Relaxed structures from a DFT study of cod adsorbed on Si-terminated IrSi(011) (axes b < a < c)

They can include metastable forms and reference structures, such as a clean host or a free molecule. Learned potentials proposed many of the starting structures, and made any amorphous part.

A slab (C8H12Ir48Si48), relaxed in rev-vdW-DF2 with the first 48 atoms held:
116
Lattice="13.176 0 0 -5.5698 11.9409 0 0 0 25" pbc="T T F"
Si 6.923 2.416 6
Si -0.296 2.818 6
Si 2.237 5.401 6
Si 8.194 5.803 6
Si -2.449 8.386 6
Si 3.507 8.788 6
Si 6.04 11.371 6
Si -1.179 11.774 6
Ir 0.398 0.6 6.788
Ir 4.62 2.107 6.788
Ir 8.888 3.585 6.788
Ir -0.066 5.092 6.788
Ir 4.201 6.571 6.788
Ir 8.423 8.078 6.788
Ir -0.485 9.556 6.788
Ir 3.737 11.063 6.788
Ir 6.696 0.194 7.05
Ir 10.963 1.672 7.05
Ir 2.009 3.179 7.05
Ir 6.277 4.657 7.05
Ir -2.677 6.164 7.05
Ir 1.59 7.643 7.05
Ir 5.812 9.15 7.05
Ir -3.096 10.628 7.05
Si 2.703 0.961 7.837
Si 8.66 1.364 7.837
Si 11.193 3.947 7.837
Si 3.973 4.349 7.837
Si 6.506 6.932 7.837
Si -0.713 7.334 7.837
Si 1.82 9.917 7.837
Si 7.777 10.319 7.837
Si 12.434 0.724 8.916
Si 5.215 1.126 8.916
Si 7.747 3.709 8.916
Si 0.528 4.111 8.916
Si 3.061 6.694 8.916
Si 9.018 7.096 8.916
Si -1.625 9.68 8.916
Si 4.331 10.082 8.916
Ir 10.131 0.415 9.704
Ir 1.222 1.894 9.704
Ir 5.444 3.401 9.704
Ir 9.712 4.879 9.704
Ir 0.758 6.386 9.704
Ir 5.025 7.864 9.704
Ir -3.929 9.371 9.704
Ir 0.339 10.849 9.704
Ir 7.519 1.492 9.917
Ir -1.377 2.969 9.902
Ir 2.827 4.47 9.899
Ir -1.858 7.468 9.905
Ir 2.432 8.943 9.897
Ir -2.25 11.932 9.881
Ir 7.138 6.007 9.974
Ir 6.631 10.456 9.959
Si 3.507 2.26 10.747
Si 9.505 2.638 10.722
Si -1.169 5.242 10.723
Si 4.818 5.635 10.691
Si 0.134 8.617 10.703
Si 2.625 11.216 10.736
Si -4.538 11.614 10.676
Si 7.282 8.281 10.787
Si 0.097 2.108 11.88
Si 6.114 2.414 11.888
Si 8.565 5.031 11.863
Si 1.415 5.414 11.866
Si 3.956 8.043 11.904
Si -3.311 8.407 11.896
Si -0.771 11.059 11.866
Si 5.221 11.383 11.87
Ir 10.961 1.795 12.547
Ir 6.239 4.739 12.501
Ir -2.551 6.186 12.53
Ir 1.592 7.771 12.517
Ir -3.089 10.765 12.45
Ir 6.834 0.224 12.612
Ir 2.143 3.209 12.588
Ir 3.642 5.788 12.693
Ir -1.038 8.793 12.743
Ir 5.938 9.209 12.735
Ir 7.468 11.778 12.694
Ir 4.174 1.283 12.796
Ir 8.358 2.815 12.782
Ir -0.511 4.287 12.793
Ir 7.938 7.153 12.809
Ir 3.289 10.244 12.78
Si 9.089 0.586 13.413
Si 1.828 0.972 13.396
Si 4.393 3.576 13.419
Si 10.335 3.978 13.402
Si -0.292 6.579 13.378
Si 0.94 9.938 13.399
Si 8.21 9.611 13.499
Si 5.619 6.876 13.564
H 9.552 7.193 14.846
C 8.519 7.557 14.942
C 5.475 9.001 14.933
H 4.436 9.371 14.871
C 5.388 7.506 15.321
C 8.577 9.053 15.258
H 7.816 5.598 15.43
H 6.145 10.965 15.429
H -3.556 9.323 15.496
H 4.357 7.296 15.657
C 7.788 6.605 15.882
C 6.198 9.958 15.879
C 6.352 6.907 16.349
C 7.653 9.678 16.307
H 8.098 10.647 16.588
H 5.917 5.947 16.673
H 8.429 6.535 16.786
H 5.582 10.013 16.8
H 7.682 9.069 17.224
H 6.361 7.539 17.251

A slab (C8H12Ir48Si48), relaxed in rev-vdW-DF2 with the first 48 atoms held:
116
Lattice="13.176 0 0 -5.5698 11.9409 0 0 0 25" pbc="T T F"
Si 6.923 2.416 6
Si -0.296 2.818 6
Si 2.237 5.401 6
Si 8.194 5.803 6
Si -2.449 8.386 6
Si 3.507 8.788 6
Si 6.04 11.371 6
Si -1.179 11.774 6
Ir 0.398 0.6 6.788
Ir 4.62 2.107 6.788
Ir 8.888 3.585 6.788
Ir -0.066 5.092 6.788
Ir 4.201 6.571 6.788
Ir 8.423 8.078 6.788
Ir -0.485 9.556 6.788
Ir 3.737 11.063 6.788
Ir 6.696 0.194 7.05
Ir 10.963 1.672 7.05
Ir 2.009 3.179 7.05
Ir 6.277 4.657 7.05
Ir -2.677 6.164 7.05
Ir 1.59 7.643 7.05
Ir 5.812 9.15 7.05
Ir -3.096 10.628 7.05
Si 2.703 0.961 7.837
Si 8.66 1.364 7.837
Si 11.193 3.947 7.837
Si 3.973 4.349 7.837
Si 6.506 6.932 7.837
Si -0.713 7.334 7.837
Si 1.82 9.917 7.837
Si 7.777 10.319 7.837
Si 12.434 0.724 8.916
Si 5.215 1.126 8.916
Si 7.747 3.709 8.916
Si 0.528 4.111 8.916
Si 3.061 6.694 8.916
Si 9.018 7.096 8.916
Si -1.625 9.68 8.916
Si 4.331 10.082 8.916
Ir 10.131 0.415 9.704
Ir 1.222 1.894 9.704
Ir 5.444 3.401 9.704
Ir 9.712 4.879 9.704
Ir 0.758 6.386 9.704
Ir 5.025 7.864 9.704
Ir -3.929 9.371 9.704
Ir 0.339 10.849 9.704
Ir 7.519 1.503 9.903
Ir 11.79 2.965 9.915
Ir 7.114 5.942 9.943
Ir -1.855 7.47 9.901
Ir 2.423 8.934 9.911
Ir 6.636 10.473 9.887
Ir -2.271 11.916 9.902
Ir 2.863 4.531 9.952
Si 7.299 8.267 10.645
Si 3.527 2.262 10.688
Si 9.496 2.637 10.738
Si -1.185 5.254 10.715
Si 0.122 8.614 10.732
Si 2.626 11.222 10.712
Si -4.56 11.595 10.743
Si 4.868 5.619 10.772
Si 0.03 2.067 11.877
Si 6.071 2.473 11.908
Si 8.548 5.039 11.859
Si 1.377 5.421 11.858
Si 3.864 8.015 11.912
Si -3.259 8.431 11.874
Si -0.824 11.03 11.872
Si 5.212 11.416 11.87
Ir 2.087 3.169 12.422
Ir 6.803 0.234 12.533
Ir -2.573 6.2 12.537
Ir 5.913 9.179 12.461
Ir 10.925 1.798 12.6
Ir 7.947 7.248 12.612
Ir 1.553 7.766 12.571
Ir -3.134 10.752 12.581
Ir 4.143 1.277 12.723
Ir 6.257 4.76 12.727
Ir 8.33 2.819 12.792
Ir -0.543 4.276 12.764
Ir 3.578 5.736 12.793
Ir -1.038 8.802 12.792
Ir 3.272 10.24 12.758
Ir 7.441 11.779 12.787
Si 9.051 0.571 13.412
Si 1.816 1.016 13.407
Si 10.305 3.995 13.417
Si -0.33 6.556 13.412
Si 8.136 9.507 13.375
Si 0.945 9.968 13.399
Si 5.632 7.014 13.518
Si 4.306 3.519 13.567
H 7.731 5.208 14.818
C 6.639 5.148 14.929
H 2.262 5.363 14.87
C 3.349 5.396 15.045
C 6.133 6.571 15.287
C 3.852 3.989 15.355
H 6.784 3.09 15.471
H 7.024 7.187 15.508
H 3.227 7.459 15.537
H 2.967 3.365 15.581
C 6.374 4.014 15.915
C 3.65 6.543 15.985
C 4.937 3.749 16.398
C 5.107 6.798 16.395
H 4.878 2.688 16.694
H 5.185 7.855 16.7
H 7.006 4.218 16.804
H 3.054 6.359 16.903
H 4.713 4.321 17.313
H 5.383 6.216 17.288
